Relaxed structures from a DFT study of interstitial H in amorphous InGaZnO4

They can include metastable forms and reference structures, such as a clean host or a free molecule. Learned potentials proposed many of the starting structures, and made any amorphous part.

A periodic cell (24 Ga, 1 H, 24 In, 96 O and 24 Zn atoms, charge -1), relaxed in r2SCAN:
169
Lattice="12.9229 0 0 0 12.9229 0 0 0 12.9229" pbc="T T T"
O 9.759 3.076 0.033
O 8.545 8.366 0.082
Ga 6.953 5.014 0.193
Ga 12.795 10.803 0.271
In 3.785 0.446 0.353
O 1.653 3.993 0.741
O 8.753 5.536 0.678
O 11.329 9.871 0.735
O 10.92 0.219 0.888
Ga 9.65 7.104 0.992
O 6.461 10.471 0.955
O 8.1 0.1 1.238
In 6.781 8.418 1.214
Ga 3.373 4.364 1.334
O 4.69 8.168 1.259
O 3.398 11.019 1.258
O 0.469 11.862 1.579
H 2.151 1.372 1.693
O 12.033 2.363 1.712
O 6.895 3.777 1.655
Zn 6.545 1.123 1.773
Ga 1.706 7.009 1.824
Ga 12.713 0.622 1.882
In 9.153 3.886 1.927
In 12.841 4.331 1.987
Ga 5.122 11.042 2.027
Ga 9.601 0.004 2.23
O 3.183 5.99 2.304
O 4.987 12.815 2.425
O 1.636 1.062 2.475
Zn 2.211 11.913 2.507
O 10.377 7.688 2.55
O 2.21 8.583 2.649
Zn 10.856 9.6 2.605
O 0.344 6.287 2.836
O 7.221 7.223 2.782
O 3.639 3.399 2.9
O 10.93 4.524 2.928
Ga 4.033 8.364 2.935
O 10.039 11.367 3.082
O 9.45 1.579 3.267
O 4.892 9.933 3.46
O 12.11 0.571 3.638
O 6.491 1.826 3.643
Ga 6.71 3.682 3.552
Zn 11.13 6.377 3.764
In 11.29 2.487 3.888
O 8.444 4.268 3.89
Zn 3.892 5.158 3.914
O 0.379 3.429 3.964
In 2.187 2.435 4.104
O 12.289 9.811 4.051
Zn 1.325 9.403 4.164
O 1.727 11.325 4.249
Zn 5.076 0.568 4.268
O 5.735 4.972 4.346
Ga 6.385 6.709 4.276
O 4.613 7.428 4.416
Zn 8.115 1.328 4.736
O 7.95 9.771 4.705
In 12.539 11.852 4.683
Zn 0.968 6.363 4.766
Zn 9.144 11.262 4.752
O 3.325 0.987 4.892
Zn 6.012 10.148 4.992
O 2.705 5.526 5.408
O 10.331 7.702 5.402
O 12.204 5.735 5.456
O 1.604 8.05 5.552
Ga 8.606 8.35 5.646
O 5.11 11.981 5.553
Zn 9.177 4.045 5.66
Zn 11.45 9.25 5.688
O 7.222 7.141 5.846
O 8.16 12.592 5.819
O 10.997 2.982 5.902
Zn 3.436 7.383 5.94
In 2.843 12.187 5.944
O 7.792 2.739 6.001
Zn 12.822 3.939 5.953
O 10.833 11.468 6.008
O 1.782 3.006 6.289
O 0.649 12.749 6.397
Ga 2.909 4.386 6.84
Zn 10.955 6.328 6.804
O 5.927 9.777 6.901
O 2.525 10.402 6.934
Zn 6.479 11.965 6.903
O 4.593 3.774 7.218
Zn 1.28 8.983 7.277
O 9.694 4.903 7.376
O 12.356 9.581 7.355
O 8.719 8.772 7.466
Zn 4.156 9.792 7.629
In 9.406 12.372 7.552
Ga 7.69 2.187 7.702
O 4.131 7.679 7.737
O 2.993 0.594 7.777
In 1.057 1.577 7.752
In 6.659 8.061 7.822
In 12.389 11.666 7.799
O 6.295 0.975 7.874
O 12.837 3.515 8.044
In 10.873 2.816 8.133
O 9.315 1.435 8.155
In 4.488 1.986 8.3
O 2.253 5.352 8.262
O 11.361 7.178 8.441
O 12.068 0.877 8.487
Zn 5.801 4.67 8.597
In 10.446 9.083 8.62
O 7.618 11.741 8.6
O 6.968 6.193 8.706
Ga 8.585 5.164 8.843
O 10.549 11.218 8.84
O 7.556 3.592 8.88
Ga 3 6.896 8.99
O 1.487 8.015 9.036
O 4.282 10.877 9.216
Zn 0.828 4.551 9.341
O 0.872 11.682 9.435
Ga 12.727 7.459 9.622
In 2.941 12.464 9.679
Ga 6.485 12.856 9.677
O 4.803 3.582 9.873
O 6.365 8.708 9.893
O 4.789 0.741 10.017
O 1.607 1.411 9.992
O 10.341 3.71 10.021
Zn 8.198 10.653 10.158
O 9.113 8.953 10.284
O 9.04 5.985 10.427
O 11.945 8.968 10.381
In 12.632 0.462 10.482
O 12.821 5.876 10.545
O 3.786 6.298 10.535
Ga 5.247 10.042 10.515
O 7.466 1.166 10.641
Zn 0.439 10.227 10.551
In 8.853 2.623 11.019
O 1.88 4.223 11.008
In 7.704 7.469 10.983
O 6.466 11.386 10.979
Ga 3.792 4.461 11.16
O 10.532 1.083 11.269
In 5.762 2.219 11.432
In 10.774 5.333 11.444
O 4.071 9.198 11.675
O 12.05 11.657 11.66
O 3.088 12.016 11.691
O 7.147 3.77 11.77
O 9.1 11.165 11.914
In 1.867 2.291 12.02
In 10.354 9.162 11.973
Ga 10.37 12.385 12.148
O 3.874 2.763 12.231
Ga 0.899 5.353 12.206
O 0.012 1.48 12.327
O 1.194 9.86 12.322
In 4.141 7.18 12.447
O 6.404 6.739 12.479
O 10.858 7.146 12.493
Ga 2.935 10.388 12.508
O 12.221 4.624 12.82
Zn 7.249 11.924 12.783
O 5.81 0.711 12.914
Ga 11.26 2.059 12.917
O 4.403 5.101 12.884
O 1.819 6.814 12.906

A periodic cell (24 Ga, 1 H, 24 In, 96 O and 24 Zn atoms, charge -1), relaxed in HSE06:
169
Lattice="12.9229 0 0 0 12.9229 0 0 0 12.9229" pbc="T T T"
Ga 11.249 2.033 0.01
O 9.744 3.033 0.083
O 8.537 8.364 0.078
Ga 6.994 5.017 0.184
In 3.766 0.44 0.319
Ga 12.806 10.813 0.258
O 1.634 4.004 0.749
O 8.786 5.54 0.671
O 11.342 9.877 0.711
O 10.929 0.205 0.893
Ga 9.666 7.116 0.974
O 6.454 10.452 0.962
O 8.101 0.093 1.224
In 6.781 8.409 1.217
Ga 3.346 4.393 1.342
O 4.701 8.144 1.253
O 3.397 11.013 1.253
O 0.477 11.873 1.561
H 2.135 1.353 1.698
O 12.05 2.34 1.712
O 6.921 3.815 1.656
Zn 6.532 1.086 1.772
Ga 1.692 7.007 1.828
Ga 12.715 0.608 1.924
In 9.162 3.907 1.93
In 12.834 4.315 1.987
Ga 5.114 11.023 2.028
Ga 9.595 12.918 2.221
O 3.174 6.007 2.32
O 4.996 12.789 2.432
O 1.639 1.053 2.488
O 10.403 7.686 2.527
Zn 2.211 11.909 2.507
O 2.21 8.576 2.649
Zn 10.867 9.611 2.589
O 0.343 6.268 2.841
O 7.226 7.249 2.795
O 3.601 3.42 2.905
O 10.938 4.5 2.931
Ga 4.033 8.339 2.924
O 10.002 11.352 3.062
O 9.465 1.544 3.284
Ga 6.726 3.681 3.541
O 4.895 9.906 3.452
O 6.488 1.83 3.632
O 12.107 0.555 3.663
Zn 11.156 6.372 3.744
In 11.285 2.472 3.892
O 8.463 4.234 3.889
Zn 3.899 5.159 3.922
O 0.37 3.401 3.961
In 2.179 2.429 4.104
O 12.292 9.838 4.054
Zn 1.328 9.41 4.159
Zn 5.062 0.566 4.261
O 5.752 4.974 4.323
Ga 6.387 6.713 4.276
O 1.727 11.335 4.257
O 4.61 7.412 4.41
Zn 8.111 1.333 4.734
O 7.954 9.781 4.726
In 12.559 11.857 4.72
Zn 0.969 6.357 4.777
Zn 9.15 11.27 4.753
O 3.311 0.987 4.896
Zn 6.007 10.145 4.996
O 2.703 5.512 5.416
O 10.335 7.716 5.398
O 12.204 5.727 5.462
O 1.597 8.053 5.547
Ga 8.61 8.354 5.642
O 5.109 11.98 5.557
Zn 9.183 4.021 5.675
Zn 11.458 9.261 5.687
O 7.227 7.154 5.837
O 8.168 12.596 5.827
O 10.995 2.967 5.903
Zn 3.428 7.374 5.934
O 7.788 2.732 6.006
Zn 12.805 3.921 5.953
O 10.838 11.486 6.011
In 2.849 12.192 5.952
O 1.76 2.997 6.298
O 0.653 12.743 6.423
Ga 2.888 4.373 6.846
Zn 10.949 6.337 6.802
O 5.929 9.765 6.907
O 2.545 10.405 6.917
Zn 6.484 11.986 6.901
O 4.565 3.754 7.22
Zn 1.285 8.998 7.273
O 9.701 4.902 7.389
O 12.361 9.604 7.351
O 8.734 8.766 7.464
In 9.407 12.384 7.548
Zn 4.16 9.78 7.644
Ga 7.692 2.188 7.707
O 4.095 7.679 7.737
O 2.998 0.603 7.783
In 1.06 1.569 7.766
In 6.691 8.077 7.825
In 12.386 11.671 7.816
O 6.296 0.984 7.88
O 9.325 1.443 8.136
O 12.827 3.493 8.064
In 10.87 2.82 8.156
In 4.494 1.985 8.312
O 2.244 5.342 8.267
O 11.364 7.205 8.43
O 12.075 0.873 8.502
Zn 5.793 4.669 8.574
In 10.446 9.091 8.621
O 7.626 11.763 8.605
O 6.958 6.2 8.668
Ga 8.562 5.174 8.832
O 10.54 11.218 8.818
O 7.543 3.608 8.851
Ga 2.98 6.893 8.988
O 1.473 8.013 9.031
O 4.28 10.868 9.226
Zn 0.821 4.546 9.352
O 0.879 11.685 9.431
Ga 12.719 7.469 9.622
In 2.95 12.464 9.677
Ga 6.494 12.867 9.687
O 4.801 3.594 9.867
O 6.384 8.709 9.9
O 4.796 0.742 10.011
O 1.625 1.394 9.993
O 10.331 3.698 10.053
Zn 8.206 10.661 10.155
O 9.119 8.958 10.281
O 9.03 5.99 10.414
O 11.944 8.982 10.376
In 12.643 0.478 10.48
O 12.808 5.884 10.539
O 3.76 6.302 10.536
Ga 5.256 10.041 10.517
Zn 0.446 10.231 10.548
O 7.457 1.199 10.63
O 1.861 4.219 11.023
In 7.718 7.48 10.995
O 6.477 11.385 10.976
In 8.86 2.615 11.067
Ga 3.775 4.463 11.155
O 10.506 1.073 11.286
In 5.756 2.231 11.431
In 10.782 5.353 11.418
O 4.092 9.189 11.683
O 12.072 11.686 11.658
O 3.136 11.985 11.668
O 7.158 3.759 11.778
O 9.122 11.155 11.912
In 1.881 2.281 12.035
In 10.354 9.171 11.963
O 12.904 1.573 12.247
O 3.879 2.788 12.197
Ga 0.887 5.351 12.216
Ga 10.383 12.379 12.151
O 1.206 9.877 12.315
In 4.145 7.174 12.44
O 6.417 6.721 12.471
O 10.838 7.164 12.454
Ga 2.951 10.379 12.503
O 12.197 4.676 12.841
Zn 7.251 11.896 12.791
O 5.786 0.723 12.909
O 4.356 5.118 12.882
O 1.799 6.813 12.918

A periodic cell (24 Ga, 1 H, 24 In, 96 O and 24 Zn atoms, charge -1), relaxed in r2SCAN:
169
Lattice="12.9229 0 0 0 12.9229 0 0 0 12.9229" pbc="T T T"
Ga 11.209 2.02 0.04
O 9.81 3.207 0.017
Ga 6.736 5.146 0.046
Zn 7.189 11.893 0.023
O 8.378 8.327 0.149
O 5.854 0.707 0.155
Ga 12.697 10.812 0.295
In 3.846 0.5 0.726
O 1.658 4.043 0.652
O 10.778 0.258 0.849
O 11.272 9.802 0.753
O 8.369 5.576 0.931
Ga 9.493 7.04 0.977
O 6.472 10.415 1.138
Ga 3.554 4.283 1.178
O 4.796 8.1 1.248
O 5.539 4.545 1.324
O 3.407 11.14 1.31
O 8.027 12.783 1.577
Ga 0.157 0.742 1.66
O 12.077 2.351 1.693
In 6.874 8.405 1.72
O 0.316 11.811 1.673
H 6.113 3.857 1.78
Ga 1.725 6.963 1.774
O 2.047 0.911 1.912
In 12.858 4.362 1.902
Zn 6.667 1.171 2.009
In 9.125 3.929 1.995
Ga 5.126 11.071 2.134
O 7.29 3.019 2.197
O 3.176 5.92 2.194
Ga 9.655 12.864 2.301
O 4.991 12.858 2.538
O 10.206 7.61 2.565
O 2.21 8.568 2.576
Zn 10.882 9.47 2.625
Zn 2.111 11.851 2.58
O 3.587 3.324 2.825
O 0.313 6.31 2.784
O 10.958 4.488 2.863
Ga 4.021 8.334 2.868
O 10.323 11.405 3.231
O 9.646 1.371 3.522
O 4.805 9.924 3.52
O 12.729 0.738 3.592
In 2.095 2.222 3.737
Zn 11.097 6.324 3.742
In 11.452 2.418 3.85
Zn 3.971 5.035 3.777
O 0.462 3.489 3.864
O 8.558 4.539 4.023
O 12.263 9.694 4.037
O 6.465 1.653 4.13
Ga 6.967 3.496 4.091
Ga 6.439 6.707 4.097
Zn 1.286 9.327 4.105
O 5.838 4.938 4.286
O 4.631 7.349 4.29
O 1.605 11.242 4.281
Zn 4.972 0.546 4.442
In 12.381 11.847 4.454
O 7.929 9.778 4.639
Zn 1.001 6.282 4.684
O 3.134 0.894 4.812
Zn 9.18 11.213 4.798
Zn 8.213 1.167 4.862
Zn 5.96 10.167 5.032
O 2.766 5.493 5.306
O 12.201 5.728 5.422
O 10.299 7.714 5.412
O 1.605 7.995 5.5
Ga 8.575 8.366 5.642
Zn 9.413 4.093 5.65
O 7.151 7.208 5.749
Zn 11.427 9.264 5.705
O 4.978 11.954 5.684
Zn 3.467 7.352 5.8
O 7.896 2.838 5.935
O 11.095 2.96 5.867
Zn 12.891 3.935 5.906
O 8.138 12.47 5.932
O 10.853 11.484 5.994
In 2.67 12.185 5.968
O 1.757 3.011 6.288
O 0.576 12.797 6.388
Ga 2.91 4.371 6.751
Zn 10.983 6.354 6.788
O 5.913 9.855 6.948
O 2.437 10.429 6.994
Zn 6.411 11.977 6.982
Zn 1.206 8.99 7.151
O 4.589 3.789 7.262
O 9.756 4.897 7.424
O 12.296 9.588 7.383
O 8.654 8.819 7.455
Ga 7.65 2.257 7.643
O 4.118 7.787 7.581
Zn 4.118 9.926 7.635
In 9.36 12.377 7.646
In 1.003 1.609 7.714
In 6.576 8.078 7.779
In 12.381 11.69 7.759
O 2.929 0.641 7.854
O 6.276 1.04 7.884
O 12.798 3.546 8.03
O 9.266 1.479 8.082
In 10.862 2.817 8.131
O 2.281 5.384 8.189
In 4.454 1.998 8.331
O 11.262 7.209 8.449
O 12.041 0.909 8.528
Zn 5.792 4.678 8.607
In 10.373 9.122 8.632
O 6.952 6.235 8.696
O 7.561 11.794 8.708
O 7.508 3.638 8.848
Ga 8.592 5.183 8.845
Ga 2.918 7.043 8.767
O 1.384 8.069 8.921
O 10.557 11.245 8.855
Zn 0.756 4.676 9.225
O 4.154 10.955 9.297
O 0.83 11.739 9.485
Ga 12.662 7.526 9.585
Ga 6.472 -0.001 9.786
O 6.33 8.842 9.846
In 2.88 12.576 9.817
O 4.719 3.585 9.957
O 10.263 3.716 9.995
O 4.767 0.807 10.083
O 1.542 1.484 10.087
Zn 8.04 10.619 10.237
O 3.751 6.599 10.307
O 9.05 8.965 10.311
O 11.869 8.981 10.424
In 12.611 0.461 10.524
O 12.787 5.942 10.494
O 8.974 5.969 10.466
Ga 5.177 10.104 10.546
Zn 0.338 10.268 10.562
O 7.413 1.23 10.75
Ga 3.627 4.804 10.747
O 1.821 4.288 10.86
In 7.607 7.499 10.921
In 8.792 2.689 11.078
O 6.372 11.44 11.083
O 10.555 1.129 11.278
In 10.792 5.317 11.372
In 5.618 2.222 11.612
O 3.981 9.366 11.743
O 11.954 11.657 11.683
O 7.072 3.712 11.88
O 2.925 12.346 11.923
In 1.774 2.468 12.003
In 10.238 9.127 12.027
O 9.003 11.18 11.957
O 6.193 6.694 12.148
Ga 10.279 12.406 12.128
Ga 0.928 5.419 12.169
O 1.162 9.995 12.323
In 4.082 7.29 12.392
O 0.082 1.348 12.501
O 3.923 5.185 12.48
O 10.702 7.071 12.512
Ga 2.871 10.6 12.545
O 3.719 2.426 12.706
O 12.255 4.626 12.722
O 1.705 6.951 12.845

A periodic cell (24 Ga, 1 H, 24 In, 96 O and 24 Zn atoms, charge -1), relaxed in HSE06:
169
Lattice="12.9229 0 0 0 12.9229 0 0 0 12.9229" pbc="T T T"
Ga 6.752 5.139 0.045
Zn 7.198 11.882 0.034
O 5.843 0.719 0.148
Ga 11.212 1.996 0.051
O 9.79 3.143 0.065
O 8.37 8.322 0.164
Ga 12.715 10.793 0.274
In 3.845 0.493 0.705
O 1.648 4.048 0.654
O 11.291 9.787 0.734
O 10.806 0.232 0.86
O 8.383 5.562 0.928
Ga 9.489 7.034 0.975
Ga 3.542 4.316 1.186
O 4.817 8.086 1.242
O 6.48 10.42 1.167
O 5.535 4.546 1.302
O 3.411 11.132 1.299
O 0.343 11.8 1.633
O 8.046 12.81 1.551
Ga 0.153 0.721 1.656
O 12.093 2.335 1.689
In 6.882 8.42 1.746
H 6.1 3.864 1.764
Ga 1.716 6.958 1.775
O 2.046 0.906 1.907
In 12.854 4.339 1.898
Zn 6.671 1.178 1.993
In 9.122 3.917 1.999
Ga 5.116 11.068 2.137
O 7.28 3.033 2.186
O 3.179 5.938 2.203
Ga 9.663 12.856 2.299
O 10.232 7.597 2.548
O 4.976 12.855 2.522
O 2.214 8.556 2.58
Zn 10.892 9.473 2.614
Zn 2.109 11.845 2.566
O 3.578 3.348 2.819
O 0.321 6.28 2.788
O 10.964 4.455 2.854
Ga 4.025 8.314 2.853
O 10.295 11.385 3.219
O 9.653 1.357 3.521
O 4.806 9.909 3.51
O 12.69 0.698 3.57
In 2.111 2.215 3.698
Zn 11.127 6.299 3.71
In 11.457 2.394 3.845
Zn 3.974 5.047 3.79
O 0.466 3.443 3.854
O 8.574 4.498 4.022
O 12.269 9.71 4.037
O 6.467 1.659 4.114
Ga 6.966 3.5 4.071
Ga 6.433 6.725 4.103
Zn 1.295 9.338 4.103
O 5.853 4.95 4.269
O 4.624 7.347 4.29
O 1.608 11.259 4.28
Zn 4.966 0.552 4.426
In 12.39 11.841 4.476
Zn 0.997 6.288 4.701
O 7.928 9.79 4.664
O 3.129 0.92 4.822
Zn 9.183 11.223 4.804
Zn 8.211 1.176 4.86
Zn 5.95 10.17 5.035
O 2.763 5.488 5.322
O 12.196 5.716 5.42
O 10.295 7.741 5.424
O 1.597 8.005 5.503
Zn 9.414 4.051 5.661
O 7.147 7.229 5.747
Ga 8.573 8.377 5.654
Zn 11.436 9.277 5.709
O 4.982 11.964 5.675
Zn 3.457 7.354 5.803
O 7.882 2.826 5.942
O 11.098 2.934 5.862
Zn 12.872 3.913 5.907
O 8.153 12.483 5.944
O 10.866 11.492 5.988
In 2.665 12.207 5.964
O 1.729 3.02 6.333
O 0.578 12.802 6.404
Ga 2.891 4.369 6.768
Zn 10.965 6.36 6.777
O 5.909 9.861 6.957
O 2.456 10.449 6.97
Zn 6.415 11.994 6.976
Zn 1.218 9.017 7.157
O 4.559 3.776 7.281
O 9.753 4.892 7.432
O 12.307 9.615 7.384
O 8.654 8.813 7.47
Ga 7.647 2.26 7.65
O 4.094 7.8 7.588
In 0.995 1.606 7.734
Zn 4.116 9.933 7.653
In 9.354 12.395 7.653
In 6.587 8.099 7.786
In 12.375 11.702 7.765
O 2.925 0.656 7.871
O 6.273 1.048 7.891
O 9.27 1.49 8.076
O 12.774 3.533 8.061
In 10.854 2.819 8.164
O 2.273 5.395 8.199
In 4.454 1.994 8.342
O 11.274 7.239 8.424
O 12.043 0.905 8.547
Zn 5.773 4.676 8.604
In 10.37 9.128 8.636
O 6.931 6.244 8.659
O 7.567 11.813 8.717
O 7.49 3.655 8.823
Ga 8.554 5.202 8.815
Ga 2.911 7.05 8.777
O 10.545 11.243 8.828
O 1.381 8.078 8.924
Zn 0.752 4.678 9.227
O 4.144 10.95 9.321
O 0.833 11.747 9.48
Ga 12.658 7.539 9.575
Ga 6.478 0.008 9.796
In 2.882 12.582 9.821
O 6.342 8.839 9.855
O 4.704 3.591 9.971
O 10.264 3.692 10.042
O 4.773 0.808 10.081
O 1.542 1.479 10.1
Zn 8.059 10.637 10.244
O 3.739 6.596 10.314
O 9.057 8.972 10.32
O 8.978 5.985 10.423
O 11.866 8.986 10.418
In 12.622 0.46 10.532
O 12.774 5.954 10.482
Ga 5.191 10.106 10.548
Zn 0.346 10.265 10.548
O 7.409 1.255 10.739
Ga 3.612 4.806 10.759
O 1.806 4.294 10.873
In 7.624 7.506 10.928
In 8.799 2.68 11.127
O 6.385 11.442 11.083
O 10.563 1.112 11.295
In 10.799 5.337 11.335
In 5.613 2.226 11.61
O 11.973 11.657 11.678
O 4.009 9.36 11.751
O 7.073 3.703 11.883
O 2.947 12.33 11.916
In 1.767 2.477 12.004
In 10.238 9.12 12.029
O 9.026 11.175 11.964
O 6.209 6.667 12.115
Ga 10.304 12.393 12.14
Ga 0.909 5.423 12.177
O 1.181 9.991 12.3
In 4.121 7.289 12.382
O 0.087 1.355 12.493
O 3.902 5.203 12.486
O 10.666 7.068 12.487
Ga 2.886 10.589 12.536
O 3.704 2.407 12.685
O 12.233 4.644 12.72
O 1.68 6.945 12.857

A periodic cell (24 Ga, 24 In, 96 O and 24 Zn atoms), relaxed in r2SCAN:
168
Lattice="12.9229 0 0 0 12.9229 0 0 0 12.9229" pbc="T T T"
Ga 11.128 2.094 0.035
O 12.318 4.836 0.009
O 1.855 6.951 0.041
O 5.922 0.773 0.213
Ga 6.698 5.135 0.187
Ga 12.719 10.854 0.232
In 3.88 0.571 0.689
O 1.748 4.057 0.739
In 6.671 8.581 0.73
O 8.643 8.725 0.653
O 11.35 9.8 0.74
O 6.032 10.52 0.692
O 10.65 0.337 0.783
Ga 9.529 7.167 1.149
Ga 3.679 4.25 1.171
O 8.241 5.809 1.154
O 4.898 7.794 1.314
O 3.077 10.501 1.409
O 5.6 4.453 1.503
Ga 0.134 0.813 1.628
O 0.355 11.896 1.573
O 8.036 12.456 1.605
O 11.975 2.404 1.709
O 2.013 1.058 1.828
Zn 7.044 1.126 1.787
Ga 1.841 6.883 1.916
In 12.841 4.375 2.01
Ga 4.812 10.785 2.012
O 7.611 2.937 2.118
O 3.264 5.779 2.264
Ga 9.686 12.755 2.284
In 8.995 4.322 2.393
Zn 2.181 11.903 2.49
O 4.359 12.504 2.476
Zn 11.009 9.454 2.626
O 10.382 7.592 2.689
O 3.866 3.17 2.838
O 0.39 6.282 2.862
O 2.476 8.272 2.946
Ga 5.92 3.276 2.996
Ga 4.306 8.012 3.02
O 10.9 4.469 3.107
O 10.405 11.331 3.219
O 5.121 9.652 3.408
O 12.71 0.72 3.548
O 9.621 1.213 3.54
O 6.267 1.488 3.637
In 2.154 2.214 3.71
In 11.388 2.327 3.861
O 0.496 3.431 3.856
Zn 3.961 5.072 3.913
Zn 11.082 6.358 3.967
O 12.392 9.668 4.081
Zn 4.89 0.36 4.244
O 8.46 5.319 4.23
Zn 1.457 9.372 4.18
O 1.668 11.297 4.226
O 5.74 4.444 4.428
O 4.974 7.012 4.415
In 12.425 11.825 4.428
Zn 7.987 1.277 4.648
Ga 6.741 5.911 4.729
O 7.992 9.676 4.711
Zn 9.165 11.196 4.728
Zn 1.027 6.418 4.774
O 3.179 0.963 4.88
Zn 6.055 10.126 5.005
O 2.761 5.522 5.377
O 12.276 5.766 5.506
O 10.349 7.739 5.542
Zn 9.253 4.14 5.62
O 1.731 8.042 5.624
O 4.969 11.882 5.568
Zn 11.459 9.318 5.729
O 11.067 3.01 5.823
Zn 3.585 7.338 5.811
Ga 8.614 8.321 5.778
O 8.069 12.495 5.779
O 7.921 2.773 5.851
Zn 12.899 3.936 5.856
O 7.218 7.099 6.005
O 10.844 11.452 5.968
In 2.65 12.214 5.953
O 1.759 3.039 6.279
O 0.547 12.804 6.35
Ga 2.883 4.389 6.82
Zn 11.036 6.344 6.874
O 5.865 9.854 6.923
Zn 6.394 12.003 6.88
O 2.414 10.475 6.994
Zn 1.209 9.016 7.239
O 4.573 3.836 7.313
O 9.748 4.931 7.333
O 12.302 9.607 7.441
Ga 7.686 2.218 7.549
In 9.315 12.323 7.506
O 4.129 7.78 7.63
O 8.604 8.84 7.564
Zn 4.092 9.976 7.631
In 1.008 1.616 7.663
O 6.267 1.044 7.848
In 6.481 8.086 7.801
In 12.351 11.718 7.76
O 2.906 0.664 7.888
O 9.273 1.407 8.046
In 10.88 2.745 8.024
O 12.814 3.531 8.056
In 4.451 2.011 8.321
O 2.247 5.382 8.262
O 12.081 0.921 8.522
O 11.254 7.2 8.529
Zn 5.843 4.661 8.635
O 7.534 11.792 8.617
In 10.362 9.118 8.683
O 7.526 3.602 8.775
O 6.951 6.243 8.789
Ga 2.896 7.045 8.8
O 10.499 11.253 8.817
Ga 8.803 4.994 8.902
O 1.367 8.069 9.009
Zn 0.717 4.663 9.298
O 4.034 10.922 9.345
O 0.826 11.801 9.476
Ga 6.495 0.038 9.705
Ga 12.637 7.511 9.675
O 10.187 3.748 9.794
O 6.279 8.864 9.833
In 2.878 12.611 9.888
O 4.748 3.573 9.969
O 4.781 0.819 10.081
Zn 8.014 10.586 10.13
O 1.601 1.477 10.235
O 3.759 6.58 10.332
O 8.977 8.907 10.376
In 12.618 0.522 10.537
O 9.023 5.886 10.49
O 11.817 8.994 10.453
Ga 5.142 10.134 10.546
Zn 0.271 10.304 10.466
O 12.775 5.931 10.601
In 7.548 7.311 10.576
O 7.407 1.25 10.756
Ga 3.656 4.779 10.765
In 8.797 2.721 11
O 1.846 4.329 10.951
O 6.369 11.474 10.974
O 10.522 1.19 11.236
In 5.658 2.271 11.592
In 10.746 5.259 11.568
O 11.927 11.72 11.653
O 4.026 9.294 11.77
O 7.072 3.814 11.881
O 8.975 11.211 11.864
O 3.067 12.268 12.037
Ga 10.24 12.453 12.049
In 1.768 2.508 12.114
In 10.203 9.169 12.058
Ga 0.966 5.478 12.248
O 1.118 10.005 12.185
O 6.4 6.882 12.266
In 3.996 7.259 12.382
O 0.011 1.444 12.521
O 4.177 5.161 12.472
O 10.536 7.095 12.549
Ga 2.831 10.493 12.542
O 3.777 2.477 12.706
O 9.94 3.477 12.671
Zn 7.156 11.929 12.818
